Relaxed point defects in Bi4Sr9Ba3I4Br8 (P4/mmm)

Each is one defect in a periodic cell, named by the atoms that it adds and removes. Nearby atoms may have rearranged, and its site needn't be the most stable one. Unless it was free, the lattice is the bulk crystal's, which may come from another functional.

One interstitial H atom (Ba6Bi8Br16HI8Sr18, charge +1), relaxed in r2SCAN:
57
Lattice="0 0 13.3138 13.3213 0 0 0 13.3213 0" pbc="T T T"
Sr 10.013 0.003 0.065
I 3.344 3.335 0.088
I 3.337 10.007 0.117
Sr 0.01 0.052 3.232
Ba 0.02 6.775 3.249
Ba 6.554 0.02 3.276
Br 10.072 0.024 3.295
Br 3.178 0.083 3.337
Br 0.004 3.28 3.286
Br 6.687 3.336 3.292
Br 3.342 6.685 3.294
Ba 6.678 6.678 3.263
Br 10.02 6.659 3.269
Br 6.655 10.014 3.297
Br 13.287 10.182 3.346
H 1.004 12.398 5.622
Sr 0.084 3.489 6.476
Sr 9.866 13.283 6.497
Bi 6.632 0.01 6.612
Sr 6.711 3.351 6.6
Sr 10.002 6.648 6.587
Bi 0.026 6.721 6.588
Sr 3.368 6.703 6.594
Bi 6.686 6.667 6.595
Sr 6.653 9.99 6.6
Sr 13.306 9.978 6.65
Sr 3.385 0.054 6.694
Bi 13.254 0.108 6.695
I 10.082 3.287 6.659
I 3.369 3.365 6.728
I 3.312 10.045 6.742
I 9.991 9.987 6.653
Br 10.218 0.029 9.773
Br 0.031 3.16 9.8
Ba 6.807 0.014 9.935
Br 6.702 3.329 9.925
Ba 0.027 6.597 9.917
Br 3.35 6.667 9.925
Ba 6.693 6.67 9.931
Br 10.028 6.654 9.911
Br 6.683 10.01 9.937
Br 0.035 10.083 9.934
Br 3.28 0.002 9.953
Sr 0.068 13.295 10.072
Sr 3.344 0.011 13.229
I 10.009 3.325 13.181
Bi 0.02 6.665 13.235
Sr 3.358 6.67 13.246
Sr 0.009 10.002 13.211
Bi 0.015 0.007 13.298
Bi 6.683 0.006 13.253
Sr 0.016 3.334 13.26
Sr 6.675 3.347 13.252
Bi 6.677 6.668 13.254
Sr 10.001 6.662 13.251
Sr 6.668 9.99 13.251
I 10.001 9.999 13.293

One interstitial H atom (Ba6Bi8Br16HI8Sr18, charge -1), relaxed in r2SCAN:
57
Lattice="0 0 13.3138 13.3213 0 0 0 13.3213 0" pbc="T T T"
Bi 0.111 0.016 0.012
I 9.92 3.285 0.03
Bi 6.644 6.549 0.027
Sr 9.974 6.589 0.015
Bi 13.314 6.67 0.014
I 10.062 9.916 0.029
Sr 0.073 10.028 0.001
I 3.384 10.054 0.037
Sr 10.09 13.279 0.001
Sr 3.5 0.254 0.348
Sr 6.403 3.136 0.374
H 4.916 1.723 1.631
Ba 6.407 0.193 3.222
Br 10.085 0.017 3.318
Br 0.019 3.249 3.329
Br 3.323 6.644 3.335
Ba 13.316 6.67 3.333
Ba 6.667 6.774 3.349
Br 6.626 10.058 3.317
Br 13.305 10.07 3.347
Sr 13.237 13.309 3.34
Br 9.999 6.677 3.354
Br 6.95 3.465 3.51
Br 3.086 13.052 3.502
Sr 9.991 0.002 6.604
I 3.327 3.34 6.63
Sr 6.661 10.011 6.619
Bi 6.674 13.314 6.576
Bi 13.306 0.005 6.663
Sr -0.001 3.311 6.665
Sr 6.675 3.329 6.686
I 10.006 3.339 6.661
Sr 3.334 6.665 6.674
Bi 6.658 6.679 6.673
Sr 9.981 6.659 6.672
Bi 13.316 6.667 6.667
Sr 0.002 10.019 6.665
I 3.326 9.977 6.657
I 9.997 9.983 6.657
Sr 3.309 13.312 6.718
Br 6.642 3.278 9.829
Br 3.254 0.007 9.856
Br 13.238 3.251 9.946
Br 3.315 6.769 9.948
Br 6.667 9.926 9.93
Ba 6.646 13.295 9.939
Br 10.144 13.305 9.934
Sr 0.038 0.012 9.993
Ba 6.646 6.564 10.005
Br 9.989 6.639 9.994
Ba 13.316 6.661 10
Br 0.023 10.083 9.988
I 3.227 3.447 12.576
Bi 6.86 13.14 13.208
Sr 13.286 3.317 13.309
Sr 3.327 6.699 13.312
Sr 6.709 9.918 13.277

One interstitial H atom (Ba6Bi8Br16HI8Sr18, atomic moments summing to 0.5 μB), loosely relaxed in r2SCAN:
57
Lattice="0 0 13.3138 13.3213 0 0 0 13.3213 0" pbc="T T T"
Bi 0.01 0.018 0.024
I 9.994 3.345 0.005
Br 3.316 0.113 3.218
Ba 0.019 6.636 3.245
Br 13.258 10.048 3.204
Ba 6.739 0.026 3.267
Br 0.04 3.247 3.328
Br 6.675 3.348 3.284
Br 3.348 6.686 3.289
Ba 6.683 6.681 3.262
Br 10.014 6.679 3.275
Br 6.667 10.015 3.3
Br 10.121 13.318 3.316
Sr 0.125 13.234 3.358
H 1.269 12.084 5.402
Sr 0.121 10.127 6.451
Sr 3.234 13.246 6.451
Bi 6.6 0.012 6.6
Sr 9.917 0.029 6.631
Sr 6.654 3.347 6.6
Sr 0.011 3.444 6.57
I 9.992 3.372 6.607
Sr 3.358 6.666 6.596
Bi 6.687 6.675 6.598
Sr 10.013 6.708 6.599
Bi 0.028 6.759 6.584
Sr 6.701 10.003 6.601
I 10.055 10.033 6.63
Bi 13.201 0.164 6.735
I 3.329 3.319 6.654
I 3.405 9.96 7.036
Ba 6.607 0.018 9.937
Br 0 3.276 9.948
Br 6.661 3.345 9.929
Br 3.347 6.637 9.943
Ba 0.022 6.735 9.926
Ba 6.68 6.681 9.938
Br 10.015 6.69 9.92
Sr 0.001 0.034 10.039
Br 3.209 0.018 9.978
Br 10.077 0.024 9.951
Br 6.716 10.014 9.953
Br 0.012 10.144 9.97
Sr 3.327 0.016 13.243
Sr 0.008 3.33 13.248
Bi 0.012 6.671 13.243
Sr 3.344 6.67 13.242
Sr 0.004 10.021 13.225
Sr 6.671 10.004 13.249
Bi 6.676 0.015 13.258
Sr 10.021 0.01 13.296
I 3.34 3.346 13.298
Sr 6.666 3.348 13.256
Bi 6.674 6.674 13.256
Sr 10.003 6.674 13.256
I 3.342 9.998 13.308
I 9.992 9.998 13.309
